Relaxed point defects in Ca4Ni3C3N2 (C2/m)

Each is one defect in a periodic cell, named by the atoms that it adds and removes. Nearby atoms may have rearranged, and its site needn't be the most stable one. Unless it was free, the lattice is the bulk crystal's, which may come from another functional.

One interstitial N atom (C18Ca24N13Ni18), relaxed in r2SCAN with the lattice free:
73
Lattice="-2.4237 5.5952 -8.4772 2.2777 5.5444 8.4818 6.7545 -0.0953 -16.921" pbc="T T T"
Ca 4.134 5.577 -21.949
N 4.461 3.716 -20.2
N 4.411 7.472 -20.182
Ca 4.487 5.578 -18.322
C 6.646 1.825 -16.931
Ni 6.636 3.682 -16.941
C 6.62 5.537 -16.928
Ni 6.606 7.391 -16.876
C 6.559 9.257 -16.805
Ca 3.09 3.663 -15.559
Ni 5.557 1.851 -15.482
Ni 5.506 5.528 -15.486
Ca 2.995 7.369 -15.537
Ni 5.408 9.243 -15.412
C 4.335 1.804 -14.261
C 4.268 5.544 -14.265
C 4.157 9.238 -14.2
N 3.145 5.559 -13.663
Ca 6.534 3.663 -13.536
Ca 6.43 7.406 -13.495
Ca 0.695 5.409 -13.36
Ca 3.541 3.649 -11.917
Ca 3.36 7.391 -11.869
N 1.366 3.567 -11.72
N 6.702 5.539 -11.72
N 0.991 7.426 -11.696
C 5.575 9.264 -11.174
C 5.693 1.84 -11.121
C 5.574 5.533 -11.117
Ca 1.001 5.429 -10.027
Ni 4.465 1.816 -9.873
Ni 4.356 5.525 -9.878
Ni 4.353 9.253 -9.917
Ca 6.857 3.706 -9.806
Ca 6.762 7.422 -9.825
C 3.287 1.799 -8.479
C 3.168 5.515 -8.506
Ni 3.247 7.37 -8.498
C 3.238 9.225 -8.48
Ni 3.243 3.657 -8.436
Ni 8.886 5.521 -8.316
Ca -0.324 7.355 -7.172
Ca -0.277 3.692 -7.118
Ca 5.366 5.493 -7.079
Ni 2.118 9.209 -7.059
Ni 2.18 1.768 -7.03
Ni 2.106 5.501 -7.037
C 0.821 9.259 -5.911
C 0.93 1.859 -5.807
C 0.886 5.563 -5.786
N 5.429 3.637 -5.18
N -0.251 5.665 -5.219
N 5.487 7.286 -5.19
Ca 3.068 3.616 -5.006
Ca 3.114 7.31 -4.937
Ca 0.056 3.844 -3.452
Ca 5.765 5.488 -3.402
Ca 0.13 7.646 -3.436
N 3.395 5.451 -3.219
C 2.294 8.908 -3.134
N 1.468 9.958 -3.036
C 2.239 5.519 -2.665
C 2.276 1.907 -2.645
Ca 3.432 7.41 -1.453
Ni 1.014 1.957 -1.438
Ca 3.485 3.711 -1.354
Ni 0.998 5.606 -1.432
Ni 0.826 9.375 -1.339
Ni 5.627 5.49 -0.008
Ca 2.042 5.566 1.327
N 2.109 3.736 3.114
N 2.046 7.51 3.213
Ca 2.302 5.794 5.001
